Relaxed structures from a DFT study of CF3C(O)CC(CF3)O adsorbed on Ir(211)

They can include metastable forms and reference structures, such as a clean host or a free molecule. Learned potentials proposed many of the starting structures, and made any amorphous part.

A slab (C5F6Ir120O2), relaxed in rev-vdW-DF2 with the first 60 atoms held:
133
Lattice="13.643 0 0 -2.7286 13.3674 0 0 0 27.5" pbc="T T F"
Ir 6.822 0 6
Ir -0.273 1.337 6
Ir 6.276 2.674 6
Ir -0.819 4.01 6
Ir 5.73 5.347 6
Ir -1.364 6.684 6
Ir 5.184 8.02 6
Ir -1.91 9.357 6
Ir 4.639 10.694 6
Ir -2.456 12.031 6
Ir 2.183 0.446 6.788
Ir 8.732 1.782 6.788
Ir 1.637 3.119 6.788
Ir 8.186 4.456 6.788
Ir 1.091 5.792 6.788
Ir 7.64 7.129 6.788
Ir 0.546 8.466 6.788
Ir 7.094 9.803 6.788
Ir 0 11.139 6.788
Ir 6.549 12.476 6.788
Ir 11.187 0.891 7.575
Ir 4.093 2.228 7.575
Ir 10.642 3.565 7.575
Ir 3.547 4.901 7.575
Ir 10.096 6.238 7.575
Ir 3.002 7.575 7.575
Ir 9.55 8.912 7.575
Ir 2.456 10.248 7.575
Ir 9.004 11.585 7.575
Ir 1.91 12.922 7.575
Ir 0 0 8.363
Ir 6.549 1.337 8.363
Ir -0.546 2.674 8.363
Ir 6.003 4.01 8.363
Ir -1.091 5.347 8.363
Ir 5.457 6.684 8.363
Ir -1.637 8.02 8.363
Ir 4.912 9.357 8.363
Ir -2.183 10.694 8.363
Ir 4.366 12.031 8.363
Ir 9.004 0.446 9.151
Ir 1.91 1.782 9.151
Ir 8.459 3.119 9.151
Ir 1.364 4.456 9.151
Ir 7.913 5.792 9.151
Ir 0.819 7.129 9.151
Ir 7.367 8.466 9.151
Ir 0.273 9.803 9.151
Ir 6.822 11.139 9.151
Ir -0.273 12.476 9.151
Ir 4.366 0.891 9.938
Ir 10.914 2.228 9.938
Ir 3.82 3.565 9.938
Ir 10.369 4.901 9.938
Ir 3.274 6.238 9.938
Ir 9.823 7.575 9.938
Ir 2.729 8.912 9.938
Ir 9.277 10.248 9.938
Ir 2.183 11.585 9.938
Ir 8.732 12.922 9.938
Ir 13.346 1.333 10.721
Ir 6.248 2.666 10.716
Ir 12.8 4.006 10.722
Ir 5.702 5.342 10.716
Ir 12.253 6.68 10.721
Ir 5.151 8.02 10.721
Ir 11.71 9.353 10.721
Ir 4.609 10.689 10.719
Ir 11.163 12.027 10.721
Ir 4.063 13.358 10.721
Ir 2.15 0.439 11.453
Ir 8.694 1.774 11.457
Ir 1.607 3.114 11.453
Ir 8.145 4.448 11.458
Ir 1.057 5.786 11.452
Ir 7.599 7.123 11.459
Ir 0.516 8.459 11.456
Ir 7.055 9.796 11.455
Ir -0.031 11.136 11.457
Ir 6.511 12.469 11.455
Ir 11.192 0.893 12.261
Ir 4.107 2.221 12.283
Ir 10.647 3.567 12.262
Ir 3.553 4.907 12.271
Ir 10.096 6.241 12.258
Ir 3.01 7.546 12.302
Ir 9.558 8.915 12.261
Ir 2.46 10.251 12.268
Ir 9.008 11.586 12.259
Ir 1.91 12.946 12.297
Ir 13.634 -0.001 13.149
Ir 6.554 1.339 13.128
Ir -0.544 2.677 13.145
Ir 6.003 4.01 13.121
Ir 12.54 5.352 13.144
Ir 5.462 6.686 13.113
Ir 12 8.021 13.145
Ir 4.908 9.359 13.14
Ir 11.455 10.7 13.144
Ir 4.364 12.031 13.142
Ir 8.989 0.443 13.781
Ir 1.873 1.764 13.773
Ir 8.446 3.12 13.782
Ir 1.333 4.47 13.769
Ir 7.901 5.789 13.783
Ir 0.793 7.13 13.782
Ir 7.352 8.464 13.781
Ir 0.24 9.796 13.776
Ir 6.801 11.136 13.781
Ir -0.292 12.48 13.78
Ir 10.816 2.209 14.502
Ir 3.667 3.535 14.52
Ir 10.27 4.883 14.505
Ir 9.722 7.555 14.502
Ir 2.615 8.917 14.504
Ir 9.175 10.23 14.503
Ir 2.079 11.537 14.503
Ir 8.631 12.901 14.503
Ir 4.304 0.882 14.56
Ir 3.207 6.223 14.566
C 4.329 3.664 16.404
O 4.072 6.038 16.389
O 4.543 1.287 16.529
C 4.598 4.971 16.876
C 4.467 2.438 17.095
F 6.597 6.161 17.246
C 5.726 5.327 17.866
F 6.424 4.242 18.262
C 4.318 2.276 18.622
F 3.305 1.418 18.876
F 5.257 5.961 18.956
F 5.437 1.769 19.176
F 4.023 3.441 19.235

A slab (C5F6Ir120O2), relaxed in rev-vdW-DF2 with the first 60 atoms held:
133
Lattice="13.643 0 0 -2.7286 13.3674 0 0 0 27.5" pbc="T T F"
Ir 6.822 0 6
Ir -0.273 1.337 6
Ir 6.276 2.674 6
Ir -0.819 4.01 6
Ir 5.73 5.347 6
Ir -1.364 6.684 6
Ir 5.184 8.02 6
Ir -1.91 9.357 6
Ir 4.639 10.694 6
Ir -2.456 12.031 6
Ir 2.183 0.446 6.788
Ir 8.732 1.782 6.788
Ir 1.637 3.119 6.788
Ir 8.186 4.456 6.788
Ir 1.091 5.792 6.788
Ir 7.64 7.129 6.788
Ir 0.546 8.466 6.788
Ir 7.094 9.803 6.788
Ir 0 11.139 6.788
Ir 6.549 12.476 6.788
Ir 11.187 0.891 7.575
Ir 4.093 2.228 7.575
Ir 10.642 3.565 7.575
Ir 3.547 4.901 7.575
Ir 10.096 6.238 7.575
Ir 3.002 7.575 7.575
Ir 9.55 8.912 7.575
Ir 2.456 10.248 7.575
Ir 9.004 11.585 7.575
Ir 1.91 12.922 7.575
Ir 0 0 8.363
Ir 6.549 1.337 8.363
Ir -0.546 2.674 8.363
Ir 6.003 4.01 8.363
Ir -1.091 5.347 8.363
Ir 5.457 6.684 8.363
Ir -1.637 8.02 8.363
Ir 4.912 9.357 8.363
Ir -2.183 10.694 8.363
Ir 4.366 12.031 8.363
Ir 9.004 0.446 9.151
Ir 1.91 1.782 9.151
Ir 8.459 3.119 9.151
Ir 1.364 4.456 9.151
Ir 7.913 5.792 9.151
Ir 0.819 7.129 9.151
Ir 7.367 8.466 9.151
Ir 0.273 9.803 9.151
Ir 6.822 11.139 9.151
Ir -0.273 12.476 9.151
Ir 4.366 0.891 9.938
Ir 10.914 2.228 9.938
Ir 3.82 3.565 9.938
Ir 10.369 4.901 9.938
Ir 3.274 6.238 9.938
Ir 9.823 7.575 9.938
Ir 2.729 8.912 9.938
Ir 9.277 10.248 9.938
Ir 2.183 11.585 9.938
Ir 8.732 12.922 9.938
Ir 13.344 1.334 10.721
Ir 6.243 2.672 10.721
Ir 12.802 4.006 10.721
Ir 5.701 5.342 10.719
Ir 12.254 6.68 10.721
Ir 5.154 8.011 10.721
Ir 11.709 9.353 10.721
Ir 4.611 10.686 10.716
Ir 11.162 12.026 10.722
Ir 4.065 13.363 10.716
Ir 2.148 0.439 11.452
Ir 8.691 1.776 11.459
Ir 1.607 3.112 11.456
Ir 8.147 4.449 11.455
Ir 1.061 5.789 11.457
Ir 7.602 7.122 11.455
Ir 0.513 8.46 11.453
Ir 7.057 9.794 11.457
Ir -0.031 11.134 11.453
Ir 6.508 12.468 11.458
Ir 11.188 0.894 12.258
Ir 4.102 2.199 12.302
Ir 10.649 3.568 12.261
Ir 3.551 4.904 12.268
Ir 10.099 6.239 12.259
Ir 3.001 7.6 12.297
Ir 9.555 8.913 12.261
Ir 2.47 10.241 12.283
Ir 9.01 11.587 12.262
Ir 1.916 12.927 12.271
Ir 13.631 0.005 13.144
Ir 6.554 1.339 13.113
Ir 13.092 2.674 13.145
Ir 5.999 4.012 13.14
Ir 12.546 5.353 13.144
Ir 5.456 6.684 13.142
Ir 11.997 8.02 13.149
Ir 4.917 9.36 13.128
Ir -2.181 10.698 13.144
Ir 4.365 12.03 13.121
Ir 8.992 0.442 13.783
Ir 1.884 1.783 13.782
Ir 8.443 3.117 13.781
Ir 1.331 4.449 13.776
Ir 7.893 5.789 13.781
Ir 0.799 7.133 13.78
Ir 7.352 8.464 13.781
Ir 0.236 9.785 13.773
Ir 6.809 11.141 13.782
Ir -0.304 12.49 13.769
Ir 10.813 2.208 14.503
Ir 3.706 3.57 14.504
Ir 10.267 4.883 14.503
Ir 3.17 6.19 14.503
Ir 9.722 7.554 14.503
Ir 9.178 10.229 14.502
Ir 2.03 11.555 14.519
Ir 8.632 12.903 14.505
Ir 4.298 0.876 14.566
Ir 2.666 8.903 14.56
O 5.164 0.69 16.389
C 2.688 11.682 16.404
O 2.899 9.305 16.531
C 2.96 12.989 16.876
C 2.823 10.456 17.096
F 7.694 0.803 17.242
C 4.091 13.34 17.864
F 4.784 12.253 18.26
C 2.668 10.295 18.623
F 1.65 9.441 18.875
F 6.355 0.611 18.955
F 3.783 9.784 19.18
F 2.376 11.462 19.235

A slab (C5F6Ir120O2), relaxed in rev-vdW-DF2 with the first 60 atoms held:
133
Lattice="13.643 0 0 -2.7286 13.3674 0 0 0 27.5" pbc="T T F"
Ir 6.822 0 6
Ir -0.273 1.337 6
Ir 6.276 2.674 6
Ir -0.819 4.01 6
Ir 5.73 5.347 6
Ir -1.364 6.684 6
Ir 5.184 8.02 6
Ir -1.91 9.357 6
Ir 4.639 10.694 6
Ir -2.456 12.031 6
Ir 2.183 0.446 6.788
Ir 8.732 1.782 6.788
Ir 1.637 3.119 6.788
Ir 8.186 4.456 6.788
Ir 1.091 5.792 6.788
Ir 7.64 7.129 6.788
Ir 0.546 8.466 6.788
Ir 7.094 9.803 6.788
Ir 0 11.139 6.788
Ir 6.549 12.476 6.788
Ir 11.187 0.891 7.575
Ir 4.093 2.228 7.575
Ir 10.642 3.565 7.575
Ir 3.547 4.901 7.575
Ir 10.096 6.238 7.575
Ir 3.002 7.575 7.575
Ir 9.55 8.912 7.575
Ir 2.456 10.248 7.575
Ir 9.004 11.585 7.575
Ir 1.91 12.922 7.575
Ir 0 0 8.363
Ir 6.549 1.337 8.363
Ir -0.546 2.674 8.363
Ir 6.003 4.01 8.363
Ir -1.091 5.347 8.363
Ir 5.457 6.684 8.363
Ir -1.637 8.02 8.363
Ir 4.912 9.357 8.363
Ir -2.183 10.694 8.363
Ir 4.366 12.031 8.363
Ir 9.004 0.446 9.151
Ir 1.91 1.782 9.151
Ir 8.459 3.119 9.151
Ir 1.364 4.456 9.151
Ir 7.913 5.792 9.151
Ir 0.819 7.129 9.151
Ir 7.367 8.466 9.151
Ir 0.273 9.803 9.151
Ir 6.822 11.139 9.151
Ir -0.273 12.476 9.151
Ir 4.366 0.891 9.938
Ir 10.914 2.228 9.938
Ir 3.82 3.565 9.938
Ir 10.369 4.901 9.938
Ir 3.274 6.238 9.938
Ir 9.823 7.575 9.938
Ir 2.729 8.912 9.938
Ir 9.277 10.248 9.938
Ir 2.183 11.585 9.938
Ir 8.732 12.922 9.938
Ir 13.342 1.333 10.717
Ir 6.251 2.668 10.721
Ir 12.792 4.008 10.723
Ir 5.708 5.342 10.721
Ir 12.249 6.677 10.719
Ir 5.16 8.014 10.721
Ir 11.702 9.346 10.72
Ir 4.614 10.689 10.722
Ir 11.16 12.025 10.715
Ir 4.068 13.362 10.721
Ir 2.143 0.438 11.459
Ir 8.698 1.775 11.453
Ir 1.598 3.113 11.457
Ir 8.156 4.448 11.457
Ir 1.054 5.785 11.455
Ir 7.61 7.124 11.456
Ir 0.507 8.457 11.455
Ir 7.06 9.796 11.452
Ir -0.039 11.131 11.459
Ir 6.518 12.469 11.453
Ir 11.198 0.903 12.283
Ir 4.095 2.23 12.259
Ir 10.651 3.542 12.297
Ir 3.555 4.903 12.261
Ir 10.101 6.237 12.268
Ir 3.003 7.574 12.258
Ir 9.547 8.943 12.302
Ir 2.461 10.249 12.261
Ir 9.012 11.583 12.271
Ir 1.915 12.923 12.261
Ir -0.001 0.002 13.121
Ir 6.539 1.337 13.148
Ir -0.541 2.675 13.127
Ir 6 4.006 13.143
Ir 12.549 5.348 13.141
Ir 5.452 6.684 13.145
Ir 12.003 8.02 13.141
Ir 4.902 9.351 13.145
Ir -2.177 10.695 13.114
Ir 4.368 12.031 13.144
Ir 8.962 0.45 13.773
Ir 1.897 1.777 13.783
Ir 8.441 3.11 13.781
Ir 1.35 4.453 13.781
Ir 7.879 5.787 13.777
Ir 0.797 7.126 13.781
Ir 7.344 8.457 13.781
Ir 0.258 9.8 13.781
Ir 6.797 11.117 13.769
Ir -0.283 12.476 13.783
Ir 4.267 0.872 14.505
Ir 3.719 3.544 14.503
Ir 10.253 4.907 14.503
Ir 3.172 6.22 14.502
Ir 9.721 7.527 14.503
Ir 2.627 8.889 14.503
Ir 2.085 11.564 14.502
Ir 8.578 12.891 14.52
Ir 10.852 2.212 14.56
Ir 9.209 10.238 14.566
O 9.927 10.747 16.391
C 9.227 13.031 16.407
O 11.217 1.933 16.532
C 9.988 11.935 16.88
C 11.595 0.844 17.098
F -1.349 11.635 17.255
C 11.162 12.055 17.873
F -2.272 13.327 18.27
C 11.382 0.929 18.624
F 10.11 1.314 18.87
F 10.981 11.285 18.962
F 12.204 1.838 19.186
F 8.842 13.109 19.236

A slab (C5F6Ir120O2), relaxed in rev-vdW-DF2 with the first 60 atoms held:
133
Lattice="13.643 0 0 -2.7286 13.3674 0 0 0 27.5" pbc="T T F"
Ir 6.822 0 6
Ir -0.273 1.337 6
Ir 6.276 2.674 6
Ir -0.819 4.01 6
Ir 5.73 5.347 6
Ir -1.364 6.684 6
Ir 5.184 8.02 6
Ir -1.91 9.357 6
Ir 4.639 10.694 6
Ir -2.456 12.031 6
Ir 2.183 0.446 6.788
Ir 8.732 1.782 6.788
Ir 1.637 3.119 6.788
Ir 8.186 4.456 6.788
Ir 1.091 5.792 6.788
Ir 7.64 7.129 6.788
Ir 0.546 8.466 6.788
Ir 7.094 9.803 6.788
Ir 0 11.139 6.788
Ir 6.549 12.476 6.788
Ir 11.187 0.891 7.575
Ir 4.093 2.228 7.575
Ir 10.642 3.565 7.575
Ir 3.547 4.901 7.575
Ir 10.096 6.238 7.575
Ir 3.002 7.575 7.575
Ir 9.55 8.912 7.575
Ir 2.456 10.248 7.575
Ir 9.004 11.585 7.575
Ir 1.91 12.922 7.575
Ir 0 0 8.363
Ir 6.549 1.337 8.363
Ir -0.546 2.674 8.363
Ir 6.003 4.01 8.363
Ir -1.091 5.347 8.363
Ir 5.457 6.684 8.363
Ir -1.637 8.02 8.363
Ir 4.912 9.357 8.363
Ir -2.183 10.694 8.363
Ir 4.366 12.031 8.363
Ir 9.004 0.446 9.151
Ir 1.91 1.782 9.151
Ir 8.459 3.119 9.151
Ir 1.364 4.456 9.151
Ir 7.913 5.792 9.151
Ir 0.819 7.129 9.151
Ir 7.367 8.466 9.151
Ir 0.273 9.803 9.151
Ir 6.822 11.139 9.151
Ir -0.273 12.476 9.151
Ir 4.366 0.891 9.938
Ir 10.914 2.228 9.938
Ir 3.82 3.565 9.938
Ir 10.369 4.901 9.938
Ir 3.274 6.238 9.938
Ir 9.823 7.575 9.938
Ir 2.729 8.912 9.938
Ir 9.277 10.248 9.938
Ir 2.183 11.585 9.938
Ir 8.732 12.922 9.938
Ir 13.351 1.333 10.717
Ir 6.247 2.672 10.729
Ir 12.801 4.003 10.721
Ir 5.704 5.34 10.727
Ir 12.255 6.683 10.711
Ir 5.158 8.014 10.718
Ir 11.71 9.357 10.72
Ir 4.613 10.69 10.717
Ir 11.166 12.034 10.724
Ir 4.068 13.36 10.714
Ir 8.154 4.449 11.45
Ir 0.51 8.462 11.447
Ir 2.146 0.46 11.489
Ir 8.693 1.776 11.456
Ir 1.602 3.113 11.495
Ir 1.057 5.777 11.472
Ir 7.597 7.121 11.456
Ir 7.057 9.795 11.455
Ir -0.029 11.143 11.453
Ir 6.515 12.469 11.454
Ir 11.192 0.891 12.263
Ir 4.09 2.229 12.28
Ir 10.645 3.566 12.264
Ir 3.547 4.889 12.282
Ir 10.093 6.242 12.26
Ir 3.006 7.569 12.258
Ir 9.557 8.916 12.261
Ir 2.46 10.256 12.254
Ir 9.012 11.586 12.263
Ir 1.914 12.936 12.272
Ir 13.64 0.003 13.148
Ir 6.545 1.333 13.132
Ir 13.078 2.659 13.104
Ir 5.997 4.012 13.149
Ir 12.519 5.364 13.105
Ir 5.451 6.679 13.14
Ir 11.994 8.026 13.14
Ir 4.907 9.357 13.14
Ir -2.182 10.701 13.147
Ir 4.368 12.032 13.138
Ir 8.987 0.441 13.779
Ir 8.441 3.117 13.78
Ir 1.296 4.509 13.811
Ir 7.89 5.787 13.779
Ir 0.792 7.149 13.771
Ir 7.347 8.464 13.779
Ir 0.247 9.793 13.773
Ir 6.802 11.135 13.779
Ir -0.283 12.463 13.778
Ir 1.889 1.743 13.917
Ir 4.388 0.815 14.537
Ir 10.81 2.21 14.507
Ir 10.263 4.885 14.504
Ir 3.192 6.268 14.507
Ir 9.717 7.555 14.504
Ir 2.631 8.896 14.496
Ir 9.175 10.227 14.502
Ir 2.103 11.524 14.494
Ir 8.627 12.9 14.506
Ir 3.696 3.566 14.573
O 0.584 4.247 15.785
C 2.323 2.631 15.858
C 1.174 3.302 16.38
O 4.212 1.21 16.482
C 3.545 2.359 16.568
F 12.918 2.257 17.323
F 5.261 3.599 17.649
C 0.464 2.816 17.658
C 3.986 3.178 17.788
F 3.202 4.274 17.962
F 1.19 1.887 18.307
F 0.223 3.84 18.494
F 3.921 2.442 18.915
